Relaxed point defects in SrNb2O4 (Pmmn)

Each is one defect in a periodic cell, named by the atoms that it adds and removes. Nearby atoms may have rearranged, and its site needn't be the most stable one. Unless it was free, the lattice is the bulk crystal's, which may come from another functional.

Nb in place of one O atom (Nb33O63Sr16, charge -2, atomic moments summing to 0.6 μB), loosely relaxed in r2SCAN:
112
Lattice="-5.8791 0 10.178 -5.8791 0 -10.178 0 -12.5471 0" pbc="T T T"
Nb -5.888 -9.432 -8.45
O -7.351 -10.725 -7.604
O -4.412 -10.746 -7.602
O -7.352 -8.131 -7.615
O -7.29 -4.273 -7.642
Nb -5.878 -2.778 -6.907
Nb -4.681 -4.832 -6.688
Sr -7.419 -6.201 -6.135
Sr -7.379 -0.048 -6.05
Nb -7.345 -9.417 -5.909
Nb -4.41 -9.434 -5.93
O -8.818 -10.756 -5.062
O -5.887 -10.77 -5.07
O -2.931 -10.775 -5.073
O -8.818 -8.083 -5.06
O -5.879 -8.106 -5.055
O -2.93 -8.109 -5.063
O -3.024 -4.515 -5.12
O -2.989 -1.8 -5.058
O -5.862 -1.731 -4.994
O -5.925 -4.771 -4.744
Nb -7.344 -3.163 -4.246
Nb -4.463 -3.179 -4.22
Sr -4.398 -12.531 -4.066
Sr -4.374 -6.403 -3.949
Nb -8.81 -9.42 -3.354
Nb -5.887 -9.449 -3.355
Nb -2.93 -9.446 -3.355
O -7.38 -4.444 -2.556
O -7.34 -1.842 -2.589
O -4.406 -10.751 -2.481
O -10.295 -10.72 -2.503
O -7.356 -10.744 -2.53
O -1.462 -10.732 -2.528
O -4.412 -8.171 -2.462
O -10.289 -8.107 -2.5
O -7.337 -8.133 -2.52
O -1.485 -8.113 -2.523
O -4.388 -4.461 -2.51
O -4.417 -1.844 -2.537
Nb -5.867 -3.156 -1.719
Nb -8.827 -3.135 -1.729
Nb -2.944 -3.146 -1.732
Sr -7.34 -6.224 -1.014
Sr -1.446 -6.202 -0.983
Sr -7.31 -0.089 -1.002
Sr -1.49 -0.075 -1.013
Nb -10.287 -9.427 -0.837
Nb -7.338 -9.442 -0.826
Nb -4.406 -9.448 -0.813
Nb -1.474 -9.424 -0.826
O -2.968 -1.787 -0.065
O -8.8 -10.775 0
O -5.88 -10.783 0.033
O -2.923 -10.771 0.032
O -0.021 -10.761 0.005
O -8.786 -8.114 0.006
O -5.881 -8.095 0.023
O -2.933 -8.084 0.024
O -0.016 -8.098 0.008
O -8.797 -4.49 -0.049
O -5.847 -4.515 -0.023
O -2.925 -4.494 -0.009
O -8.781 -1.792 -0.043
O -5.835 -1.796 -0.043
Nb -10.249 -3.149 0.849
Nb -7.316 -3.136 0.808
Nb -4.391 -3.145 0.818
Nb -1.461 -3.076 0.816
Sr -10.286 -12.506 0.914
Sr -10.262 -6.345 0.878
Sr -4.385 -12.524 1.027
Sr -4.408 -6.323 1.008
Nb -8.807 -9.447 1.723
Nb -5.885 -9.432 1.737
Nb -2.929 -9.425 1.74
O -7.215 -1.774 2.399
O -1.661 -1.644 2.371
O -7.236 -4.396 2.484
O -4.359 -4.443 2.528
O -4.409 -1.82 2.525
O -10.134 -1.682 2.489
O -7.343 -10.739 2.565
O -4.406 -10.727 2.603
O -10.276 -8.166 2.553
O -7.35 -8.135 2.553
O -4.41 -8.116 2.594
Nb -8.749 -3.073 3.302
Nb -5.827 -3.119 3.352
Nb -2.942 -3.077 3.362
Sr -7.416 -6.206 4
Sr -7.389 -0.097 4.062
Nb -7.352 -9.429 4.263
Nb -4.414 -9.419 4.263
O -5.896 -10.763 5.109
O -5.9 -8.078 5.104
O -5.878 -4.476 5.063
O -2.965 -4.453 5.066
O -5.877 -1.78 5.079
O -2.964 -1.773 5.1
Nb -7.361 -3.142 5.908
Nb -4.416 -3.129 5.918
Sr -4.434 -12.507 6.097
Sr -4.433 -6.312 6.067
Nb -5.893 -9.414 6.818
O -7.351 -4.454 7.574
O -4.414 -4.449 7.608
O -7.356 -1.835 7.565
O -4.41 -1.824 7.614
Nb -5.867 -3.131 8.441
O -5.869 -4.454 10.149
O -5.877 -1.757 10.115

O in place of one Sr atom (Nb32O65Sr15, charge -2), loosely relaxed in r2SCAN:
112
Lattice="-5.8791 0 10.178 -5.8791 0 -10.178 0 -12.5471 0" pbc="T T T"
Nb -5.875 -9.406 -8.454
O -4.413 -10.648 -7.591
O -7.352 -8.096 -7.62
O -4.413 -8.077 -7.58
O -4.4 -1.513 -7.024
Nb -5.88 -3.086 -6.792
Sr -7.243 -0.044 -6.182
Sr -7.343 -6.221 -6.104
Nb -7.351 -9.41 -5.922
Nb -4.413 -9.401 -5.929
O -8.805 -10.77 -5.086
O -5.888 -10.751 -5.071
O -2.937 -10.75 -5.071
O -8.813 -8.074 -5.081
O -5.898 -8.06 -5.066
O -2.927 -8.061 -5.066
O -5.86 -4.487 -5.121
O -2.964 -4.492 -5.118
O -5.914 -1.809 -5.035
Nb -7.355 -3.151 -4.258
Nb -4.411 -3.149 -4.245
Sr -4.413 -12.499 -4.068
Sr -4.413 -6.336 -4.08
Nb -8.811 -9.42 -3.364
Nb -5.893 -9.412 -3.358
Nb -2.931 -9.412 -3.358
O -7.333 -4.476 -2.615
O -4.412 -4.459 -2.553
O -7.365 -1.859 -2.578
O -4.411 -1.843 -2.559
O -10.292 -10.721 -2.505
O -7.356 -10.722 -2.514
O -4.413 -10.709 -2.501
O -1.469 -10.721 -2.514
O -10.291 -8.109 -2.516
O -7.353 -8.097 -2.542
O -4.412 -8.105 -2.498
O -1.471 -8.097 -2.542
Nb -8.823 -3.194 -1.764
Nb -5.876 -3.144 -1.731
Nb -2.947 -3.146 -1.731
Sr -7.349 -6.225 -1.003
Sr -1.477 -6.226 -1.003
Sr -7.599 -0.029 -0.881
Sr -1.228 -0.029 -0.879
Nb -10.291 -9.395 -0.828
Nb -7.357 -9.391 -0.83
Nb -4.412 -9.41 -0.836
Nb -1.469 -9.391 -0.83
O -8.782 -1.912 -0.142
O -8.818 -10.661 0.013
O -5.906 -10.748 0.013
O -2.92 -10.748 0.013
O -0.006 -10.661 0.013
O -5.885 -8.056 0.011
O -2.941 -8.056 0.012
O -8.814 -8.036 0.016
O -0.01 -8.036 0.017
O -8.828 -4.499 -0.021
O -5.866 -4.493 -0.021
O -2.96 -4.496 -0.021
O -5.893 -1.794 -0.034
O -2.932 -1.794 -0.034
Nb -7.357 -3.15 0.814
Nb -1.469 -3.152 0.814
Nb -4.412 -3.135 0.814
Nb -10.299 -3.034 0.761
Sr -4.414 -12.493 0.935
Sr -10.291 -6.278 1.028
Sr -4.414 -6.329 1.004
Nb -8.83 -9.406 1.724
Nb -5.894 -9.405 1.72
Nb -2.932 -9.405 1.721
O -10.361 -1.185 1.702
O -7.347 -10.698 2.549
O -1.479 -10.697 2.549
O -7.362 -4.435 2.498
O -4.411 -4.445 2.513
O -1.461 -4.432 2.501
O -10.293 -4.321 2.494
O -7.333 -1.846 2.485
O -4.412 -1.828 2.507
O -1.49 -1.846 2.484
O -4.413 -10.722 2.568
O -7.352 -8.096 2.558
O -4.413 -8.105 2.592
Nb -5.87 -3.138 3.341
Nb -2.952 -3.138 3.34
Nb -8.818 -3.093 3.385
Sr -7.462 -0.045 3.999
Sr -7.358 -6.223 4.076
Nb -4.413 -9.426 4.247
Nb -7.352 -9.41 4.256
O -5.872 -4.492 5.043
O -2.95 -4.492 5.044
O -5.883 -1.799 5.05
O -2.94 -1.797 5.05
O -5.9 -10.77 5.093
O -5.89 -8.074 5.098
O -8.787 -1.813 5.139
Nb -7.347 -3.154 5.919
Nb -4.411 -3.152 5.887
Sr -4.413 -12.508 6.061
Sr -4.411 -6.349 6.063
Nb -5.892 -9.42 6.813
O -7.369 -4.479 7.562
O -4.41 -4.488 7.574
O -7.337 -1.86 7.598
O -4.411 -1.871 7.586
Nb -5.879 -3.197 8.412
O -5.925 -1.914 10.028
O -5.875 -4.503 10.157

O in place of one Sr atom (Nb32O65Sr15, charge -4), loosely relaxed in r2SCAN:
112
Lattice="-5.8791 0 10.178 -5.8791 0 -10.178 0 -12.5471 0" pbc="T T T"
O -5.873 -4.579 -10.152
O -5.857 -10.531 -10.114
Nb -5.874 -9.358 -8.409
O -7.346 -10.694 -7.596
O -4.408 -10.629 -7.579
O -7.36 -8.081 -7.578
O -4.409 -4.486 -7.599
O -4.409 -8.048 -7.504
Nb -5.863 -3.148 -6.805
Sr -7.294 -6.223 -6.065
Sr -7.377 -0.058 -6.123
Nb -7.345 -9.405 -5.888
Nb -4.408 -9.409 -5.89
O -8.79 -8.029 -5.096
O -5.854 -4.485 -5.084
O -2.962 -4.484 -5.084
O -5.876 -1.778 -5.089
O -2.94 -1.778 -5.089
O -5.897 -10.765 -5.04
O -2.921 -10.765 -5.04
O -8.817 -10.726 -5.02
O -5.88 -8.059 -5.033
O -2.937 -8.059 -5.033
Nb -7.35 -3.151 -4.244
Nb -4.408 -3.125 -4.245
Sr -4.411 -12.488 -4.024
Sr -4.409 -6.321 -4.045
Nb -8.8 -9.302 -3.351
Nb -5.887 -9.406 -3.327
Nb -2.927 -9.407 -3.326
O -7.304 -4.499 -2.61
O -1.509 -4.495 -2.608
O -7.39 -10.659 -2.486
O -4.408 -10.701 -2.46
O -10.282 -10.441 -2.543
O -4.407 -8.094 -2.474
O -10.286 -7.954 -2.486
O -7.302 -8.046 -2.521
O -1.512 -8.046 -2.521
O -4.407 -4.437 -2.546
O -7.399 -1.883 -2.541
O -4.408 -1.831 -2.54
Nb -8.828 -3.273 -1.725
Nb -5.878 -3.139 -1.711
Nb -2.937 -3.138 -1.711
O -10.328 -0.01 -1.471
Sr -7.323 -6.215 -0.983
Sr -1.492 -6.213 -0.984
Sr -8.135 -0.01 -0.924
Sr -0.75 -0.013 -0.888
Nb -7.344 -9.352 -0.8
Nb -4.407 -9.391 -0.802
Nb -1.472 -9.351 -0.8
Nb -10.287 -9.271 -0.806
O -5.903 -10.703 0.041
O -2.913 -10.706 0.041
O -5.872 -8.033 0.049
O -2.944 -8.033 0.049
O -8.823 -4.58 0.027
O -5.843 -4.516 -0.007
O -2.974 -4.515 -0.007
O -8.82 -2.033 -0.006
O -5.901 -1.839 -0.008
O -2.916 -1.836 -0.007
O -8.839 -10.532 0.064
O -8.776 -7.971 0.061
O -0.041 -7.97 0.061
Sr -4.417 -12.504 0.814
Nb -7.341 -3.205 0.846
Nb -1.476 -3.205 0.847
Nb -4.409 -3.146 0.832
Nb -10.288 -3.197 0.861
Sr -10.288 -6.332 1.041
Sr -4.408 -6.328 1.048
Nb -5.888 -9.401 1.75
Nb -2.929 -9.402 1.75
Nb -8.823 -9.358 1.769
O -7.335 -4.477 2.527
O -4.409 -4.453 2.54
O -1.481 -4.478 2.527
O -10.287 -1.899 2.533
O -7.348 -1.867 2.5
O -1.468 -1.866 2.502
O -4.408 -1.822 2.511
O -7.352 -10.692 2.582
O -4.41 -10.737 2.577
O -7.337 -8.08 2.6
O -4.409 -8.105 2.621
Nb -8.833 -3.148 3.372
Nb -5.867 -3.146 3.363
Nb -2.95 -3.146 3.363
Sr -7.329 -0.057 4.048
Sr -7.401 -6.222 4.113
Nb -7.351 -9.404 4.29
Nb -4.409 -9.416 4.275
O -5.888 -4.521 5.048
O -2.928 -4.523 5.047
O -5.906 -8.03 5.084
O -5.865 -1.823 5.093
O -2.952 -1.824 5.094
O -5.883 -10.725 5.158
Nb -4.407 -3.224 5.894
Nb -7.345 -3.149 5.935
Sr -4.409 -6.338 5.994
Sr -4.433 -12.511 6.42
Nb -5.892 -9.304 6.829
O -4.409 -4.586 7.589
O -4.402 -2.092 7.567
O -7.295 -1.88 7.637
O -7.304 -10.659 7.693
Nb -5.864 -3.268 8.454
O -5.877 -2.032 10.175

O in place of one Sr atom (Nb32O65Sr15, charge -3, atomic moments summing to 0.9 μB), relaxed in r2SCAN:
112
Lattice="-5.8791 0 10.178 -5.8791 0 -10.178 0 -12.5471 0" pbc="T T T"
O -5.872 -4.557 -10.158
O -5.865 -10.578 -10.128
Nb -5.873 -9.378 -8.415
O -7.349 -10.697 -7.599
O -4.409 -10.642 -7.578
O -7.356 -8.09 -7.582
O -4.409 -4.475 -7.609
O -4.41 -8.064 -7.521
Nb -5.864 -3.148 -6.806
Sr -7.31 -6.223 -6.067
Sr -7.33 -0.056 -6.135
Nb -7.347 -9.408 -5.89
Nb -4.409 -9.407 -5.895
O -8.798 -8.046 -5.079
O -5.86 -4.482 -5.084
O -2.957 -4.482 -5.083
O -5.872 -1.784 -5.088
O -2.946 -1.784 -5.088
O -5.894 -10.76 -5.041
O -2.925 -10.76 -5.041
O -8.814 -10.743 -5.029
O -5.884 -8.062 -5.035
O -2.935 -8.063 -5.035
Nb -7.35 -3.142 -4.241
Nb -4.409 -3.129 -4.244
Sr -4.41 -12.489 -4.031
Sr -4.41 -6.324 -4.046
Nb -5.888 -9.408 -3.328
Nb -2.93 -9.408 -3.328
Nb -8.804 -9.34 -3.342
O -7.315 -4.484 -2.602
O -1.502 -4.482 -2.601
O -7.38 -10.68 -2.484
O -4.41 -10.703 -2.464
O -1.439 -10.68 -2.483
O -10.287 -10.524 -2.516
O -7.318 -8.061 -2.521
O -4.409 -8.098 -2.473
O -1.5 -8.062 -2.52
O -10.288 -8.003 -2.485
O -4.409 -4.435 -2.544
O -7.389 -1.862 -2.541
O -4.409 -1.831 -2.541
Nb -8.826 -3.244 -1.72
Nb -5.879 -3.135 -1.712
Nb -2.938 -3.134 -1.712
O -10.3 -0.005 -1.509
Sr -7.328 -6.216 -0.984
Sr -1.49 -6.216 -0.985
Sr -7.888 -0.024 -0.883
Sr -0.95 -0.025 -0.873
Nb -7.347 -9.361 -0.801
Nb -4.409 -9.399 -0.804
Nb -1.471 -9.361 -0.801
Nb -10.288 -9.306 -0.801
O -5.912 -10.724 0.039
O -2.907 -10.726 0.039
O -5.874 -8.042 0.048
O -2.944 -8.042 0.048
O -8.825 -4.558 0.02
O -5.848 -4.501 -0.006
O -2.969 -4.5 -0.006
O -8.825 -1.986 -0.014
O -5.908 -1.812 -0.011
O -2.91 -1.81 -0.011
O -8.832 -10.578 0.051
O -8.787 -7.993 0.056
O -0.032 -7.993 0.057
Nb -7.347 -3.191 0.845
Nb -1.472 -3.191 0.846
Nb -4.409 -3.135 0.835
Sr -4.414 -12.496 0.871
Nb -10.288 -3.175 0.859
Sr -10.289 -6.33 1.038
Sr -4.409 -6.324 1.047
Nb -8.825 -9.377 1.763
Nb -5.889 -9.403 1.751
Nb -2.93 -9.404 1.751
O -7.334 -4.468 2.526
O -1.484 -4.468 2.526
O -4.409 -4.443 2.542
O -10.288 -1.893 2.538
O -7.348 -1.864 2.5
O -1.47 -1.864 2.5
O -4.409 -1.82 2.52
O -7.35 -10.696 2.579
O -4.41 -10.733 2.586
O -7.343 -8.09 2.597
O -4.409 -8.107 2.621
Nb -8.833 -3.149 3.372
Nb -5.868 -3.14 3.367
Nb -2.95 -3.14 3.368
Sr -7.37 -0.055 4.041
Sr -7.386 -6.222 4.112
Nb -7.351 -9.407 4.289
Nb -4.409 -9.419 4.275
O -5.885 -10.743 5.149
O -5.899 -8.046 5.1
O -5.882 -4.502 5.06
O -2.936 -4.503 5.06
O -5.868 -1.804 5.092
O -2.95 -1.804 5.092
Nb -4.408 -3.189 5.906
Nb -7.347 -3.141 5.938
Sr -4.409 -6.336 6.028
Sr -4.415 -12.505 6.285
Nb -5.894 -9.34 6.837
O -4.409 -4.544 7.596
O -4.406 -2.018 7.607
O -7.306 -1.861 7.637
Nb -5.87 -3.241 8.459
O -5.872 -1.984 10.165

O in place of one Nb atom (Nb31O65Sr16, charge +1), loosely relaxed in r2SCAN:
112
Lattice="-5.8791 0 10.178 -5.8791 0 -10.178 0 -12.5471 0" pbc="T T T"
O -5.895 -8.117 -10.107
Nb -5.817 -9.466 -8.437
O -7.286 -10.686 -7.495
O -7.253 -8.178 -7.499
Nb -5.872 -3.151 -6.874
O -4.267 -8.705 -6.619
Sr -7.363 -6.209 -6.098
Sr -7.335 -0.082 -6.095
Nb -7.353 -9.413 -5.763
O -5.872 -4.483 -5.162
O -5.866 -1.812 -5.16
O -8.832 -10.735 -5.02
O -8.845 -8.106 -5.021
O -6.065 -10.756 -4.884
O -6.135 -8.02 -4.83
Nb -7.349 -3.144 -4.304
Nb -4.414 -3.146 -4.314
Sr -4.413 -12.441 -4.174
Sr -4.413 -6.388 -4.188
Nb -8.848 -9.422 -3.292
Nb -5.985 -9.406 -3.31
Nb -2.829 -9.4 -3.305
O -4.414 -4.459 -2.623
O -7.349 -4.449 -2.637
O -7.347 -1.837 -2.639
O -4.414 -1.829 -2.624
O -4.412 -10.666 -2.54
O -4.412 -8.144 -2.529
O -10.29 -10.753 -2.445
O -7.373 -10.691 -2.444
O -1.446 -10.691 -2.441
O -10.288 -8.093 -2.434
O -7.388 -8.149 -2.428
O -1.424 -8.15 -2.415
Nb -8.822 -3.141 -1.78
Nb -5.864 -3.143 -1.783
Nb -2.963 -3.143 -1.783
Sr -7.294 -6.202 -1.031
Sr -1.528 -6.2 -1.029
Sr -7.315 -0.088 -1.026
Sr -1.509 -0.089 -1.023
Nb -10.286 -9.43 -0.801
Nb -4.41 -9.416 -0.798
Nb -7.343 -9.423 -0.748
Nb -1.475 -9.424 -0.744
O -8.813 -4.48 -0.081
O -5.859 -4.484 -0.058
O -2.969 -4.485 -0.058
O -8.813 -1.812 -0.075
O -5.86 -1.801 -0.059
O -2.966 -1.802 -0.058
O -8.788 -10.747 0.049
O -0.029 -10.748 0.046
O -5.888 -10.754 0.08
O -2.935 -10.755 0.082
O -8.8 -8.114 0.065
O -5.89 -8.083 0.082
O -2.929 -8.084 0.088
Sr -10.286 -6.233 0.785
Nb -10.292 -3.143 0.774
Nb -7.341 -3.143 0.788
Nb -4.414 -3.143 0.787
Nb -1.486 -3.144 0.788
Sr -10.288 -0.025 0.863
Sr -4.414 -12.51 1.029
Sr -4.413 -6.325 1.031
Nb -8.888 -9.449 1.75
Nb -5.918 -9.416 1.804
Nb -2.905 -9.422 1.809
O -10.301 -10.835 2.338
O -10.305 -7.958 2.328
O -10.292 -4.462 2.456
O -1.481 -4.451 2.451
O -7.347 -4.447 2.452
O -4.415 -4.441 2.498
O -10.294 -1.848 2.468
O -7.353 -1.836 2.455
O -4.413 -1.844 2.496
O -1.475 -1.841 2.454
O -4.414 -10.717 2.631
O -4.407 -8.118 2.633
O -7.418 -10.674 2.686
O -7.424 -8.156 2.667
Nb -8.835 -3.148 3.304
Nb -5.877 -3.14 3.321
Nb -2.951 -3.143 3.321
Sr -7.339 -6.202 4.084
Sr -7.374 -0.071 4.084
Nb -4.415 -9.421 4.298
Nb -7.361 -9.394 4.406
O -8.835 -4.48 5.017
O -5.867 -4.481 5.036
O -2.96 -4.484 5.035
O -8.841 -1.809 5.018
O -5.873 -1.798 5.033
O -2.955 -1.8 5.034
O -5.883 -10.727 5.155
O -5.855 -8.102 5.157
O -8.651 -10.737 5.296
O -8.542 -7.996 5.393
Nb -7.358 -3.142 5.875
Nb -4.414 -3.14 5.876
Sr -4.419 -12.515 6.088
Sr -4.411 -6.319 6.105
Nb -5.854 -9.42 6.886
O -7.357 -4.448 7.541
O -7.359 -1.835 7.54
O -4.414 -4.442 7.584
O -4.413 -1.839 7.582
Nb -5.883 -3.14 8.398
O -5.891 -4.48 10.097
O -5.891 -1.812 10.104

O in place of one Nb atom (Nb31O65Sr16, charge -1), loosely relaxed in r2SCAN:
112
Lattice="-5.8791 0 10.178 -5.8791 0 -10.178 0 -12.5471 0" pbc="T T T"
Nb -5.964 -9.41 -8.33
O -7.268 -4.436 -7.714
O -7.268 -1.839 -7.714
O -4.878 -10.93 -7.167
O -4.88 -7.891 -7.164
Nb -5.78 -3.137 -6.864
Sr -7.228 -6.236 -6.162
Sr -7.231 -0.04 -6.16
Nb -7.48 -9.412 -5.861
Nb -4.625 -9.411 -5.901
O -2.97 -10.716 -5.106
O -2.969 -8.106 -5.106
O -8.747 -4.487 -5.145
O -5.787 -4.479 -5.146
O -8.747 -1.789 -5.144
O -5.786 -1.796 -5.146
O -6.021 -10.722 -4.924
O -6.021 -8.102 -4.923
Nb -7.271 -3.138 -4.304
Nb -4.331 -3.138 -4.294
Sr -4.389 -12.483 -4.11
Sr -4.39 -6.34 -4.109
Nb -8.899 -9.412 -3.366
Nb -2.992 -9.411 -3.353
Nb -5.948 -9.412 -3.303
O -7.396 -10.693 -2.563
O -7.395 -8.131 -2.563
O -10.201 -4.436 -2.592
O -7.262 -4.435 -2.644
O -4.327 -4.446 -2.596
O -10.2 -1.839 -2.592
O -7.262 -1.842 -2.643
O -4.327 -1.829 -2.596
O -4.464 -10.72 -2.469
O -1.548 -10.709 -2.493
O -4.465 -8.103 -2.469
O -1.548 -8.113 -2.493
Nb -8.743 -3.138 -1.76
Nb -5.787 -3.138 -1.768
Nb -2.866 -3.137 -1.756
Sr -7.282 -6.203 -1.08
Sr -7.284 -0.074 -1.079
Sr -1.371 -6.213 -0.964
Sr -1.373 -0.062 -0.965
Nb -7.483 -9.412 -0.886
Nb -10.284 -9.412 -0.791
Nb -4.485 -9.411 -0.793
Nb -1.516 -9.411 -0.781
O -8.76 -10.879 -0.357
O -8.758 -7.944 -0.358
O -5.787 -4.478 -0.055
O -5.787 -1.798 -0.055
O -2.992 -10.751 0.034
O -2.991 -8.072 0.035
O -11.657 -4.469 -0.042
O -8.735 -4.474 -0.048
O -2.877 -4.482 -0.041
O -11.656 -1.804 -0.041
O -8.735 -1.804 -0.048
O -2.877 -1.793 -0.041
O -0.081 -10.771 0.06
O -5.994 -10.718 0.086
O -5.993 -8.105 0.085
O -0.081 -8.051 0.061
Nb -10.199 -3.138 0.794
Nb -7.269 -3.138 0.8
Nb -4.328 -3.138 0.797
Nb -1.381 -3.137 0.799
Sr -4.423 -12.494 1.003
Sr -4.423 -6.329 1.004
Sr -10.038 -12.206 1.181
O -10.002 -9.408 1.178
Sr -10.03 -6.621 1.186
Nb -3.021 -9.412 1.742
Nb -5.969 -9.411 1.824
O -10.197 -4.448 2.483
O -7.265 -4.448 2.472
O -4.328 -4.443 2.5
O -10.196 -1.828 2.483
O -7.264 -1.829 2.472
O -4.329 -1.832 2.5
O -4.491 -10.695 2.606
O -1.629 -10.693 2.598
O -4.49 -8.127 2.606
O -1.63 -8.13 2.598
O -7.292 -10.716 2.664
O -7.292 -8.105 2.663
Nb -8.749 -3.138 3.324
Nb -5.791 -3.138 3.331
Nb -2.866 -3.138 3.327
Sr -7.308 -6.209 4.095
Sr -7.308 -0.066 4.093
Nb -7.366 -9.411 4.261
Nb -4.474 -9.411 4.296
O -5.794 -4.481 5.043
O -5.794 -1.794 5.043
O -3.01 -10.775 5.122
O -3.01 -8.048 5.122
O -8.76 -4.48 5.051
O -8.76 -1.795 5.05
O -5.946 -10.741 5.154
O -5.945 -8.08 5.154
Nb -7.272 -3.137 5.901
Nb -4.326 -3.138 5.882
Sr -4.393 -12.502 6.11
Sr -4.391 -6.32 6.11
Nb -5.965 -9.411 6.857
O -7.263 -4.446 7.568
O -7.263 -1.828 7.567
O -4.508 -10.697 7.676
O -4.507 -8.125 7.677
Nb -5.783 -3.137 8.43

O in place of one Nb atom (Nb31O65Sr16, charge -3, atomic moments summing to 1.7 μB), loosely relaxed in r2SCAN:
112
Lattice="-5.8791 0 10.178 -5.8791 0 -10.178 0 -12.5471 0" pbc="T T T"
O -5.315 -3.141 -8.666
Nb -5.896 -9.412 -8.514
O -4.434 -10.717 -7.676
O -4.434 -8.106 -7.676
O -7.273 -4.461 -7.673
O -7.272 -1.818 -7.672
O -4.212 -4.703 -7.032
O -4.215 -1.574 -7.033
Nb -5.693 -3.139 -6.745
Sr -7.295 -6.208 -6.117
Sr -7.294 -0.069 -6.118
Nb -7.359 -9.412 -5.963
Nb -4.427 -9.412 -5.997
O -5.896 -10.754 -5.115
O -5.895 -8.069 -5.115
O -8.776 -4.487 -5.112
O -8.775 -1.79 -5.112
O -5.866 -4.463 -4.999
O -5.866 -1.814 -4.999
Sr -4.405 -12.525 -4.151
Sr -4.405 -6.298 -4.151
Nb -7.321 -3.138 -4.215
Nb -4.37 -3.138 -4.159
Nb -8.822 -9.411 -3.402
Nb -5.901 -9.412 -3.406
Nb -2.952 -9.412 -3.417
O -7.364 -10.719 -2.573
O -4.423 -10.721 -2.551
O -7.363 -8.104 -2.573
O -4.422 -8.102 -2.551
O -10.232 -4.441 -2.568
O -7.314 -4.436 -2.558
O -10.232 -1.835 -2.568
O -7.314 -1.84 -2.558
O -4.379 -4.479 -2.503
O -4.379 -1.797 -2.503
Nb -8.79 -3.138 -1.674
Nb -5.834 -3.138 -1.69
Nb -2.927 -3.138 -1.699
Sr -1.566 -6.253 -1.091
Sr -1.565 -0.023 -1.09
Sr -7.361 -6.233 -0.994
Sr -7.36 -0.043 -0.994
Nb -10.31 -9.412 -0.866
Nb -7.372 -9.411 -0.867
Nb -4.427 -9.412 -0.877
Nb -1.482 -9.412 -0.874
O -0.183 -4.589 -0.3
O -0.183 -1.688 -0.299
O -8.678 -4.497 -0.058
O -8.678 -1.779 -0.058
O -5.894 -10.755 -0.016
O -8.835 -10.74 -0.029
O -2.959 -10.747 -0.018
O -0.032 -10.743 -0.034
O -8.835 -8.083 -0.029
O -5.894 -8.068 -0.016
O -2.959 -8.076 -0.018
O -0.032 -8.081 -0.034
O -5.832 -4.481 0.01
O -2.919 -4.467 0.007
O -5.832 -1.795 0.01
O -2.919 -1.808 0.007
Nb -7.345 -3.138 0.83
Nb -1.324 -3.139 0.774
Nb -4.358 -3.138 0.851
Sr -4.4 -12.513 0.998
Sr -4.4 -6.31 0.998
Sr -10.401 -5.707 1.094
Sr -10.4 -0.568 1.094
Nb -8.845 -9.412 1.667
Nb -5.908 -9.412 1.687
Nb -2.945 -9.412 1.69
O -7.364 -10.717 2.517
O -1.491 -10.72 2.523
O -7.364 -8.105 2.517
O -1.491 -8.104 2.523
O -7.305 -4.419 2.511
O -4.339 -4.448 2.541
O -7.305 -1.856 2.51
O -4.338 -1.828 2.541
O -4.427 -10.715 2.553
O -4.426 -8.108 2.553
Nb -2.852 -3.138 3.35
Nb -5.813 -3.138 3.359
Nb -8.798 -3.138 3.494
Sr -7.425 -6.202 4.035
Sr -7.423 -0.074 4.036
Nb -7.366 -9.411 4.21
Nb -4.423 -9.412 4.217
O -8.829 -10.752 5.054
O -5.903 -10.763 5.058
O -2.941 -10.76 5.063
O -8.829 -8.071 5.054
O -5.903 -8.06 5.058
O -2.941 -8.064 5.063
O -5.82 -4.491 5.055
O -5.82 -1.784 5.055
O -8.725 -4.464 5.236
O -8.725 -1.811 5.236
Nb -4.352 -3.138 5.916
Nb -7.28 -3.138 5.955
Sr -4.407 -12.51 6.072
Sr -4.408 -6.312 6.072
Nb -5.902 -9.412 6.765
O -7.366 -10.707 7.58
O -4.426 -10.708 7.627
O -7.366 -8.116 7.58
O -4.426 -8.115 7.627
O -7.34 -4.432 7.568
O -7.34 -1.844 7.568
Nb -5.858 -3.138 8.436
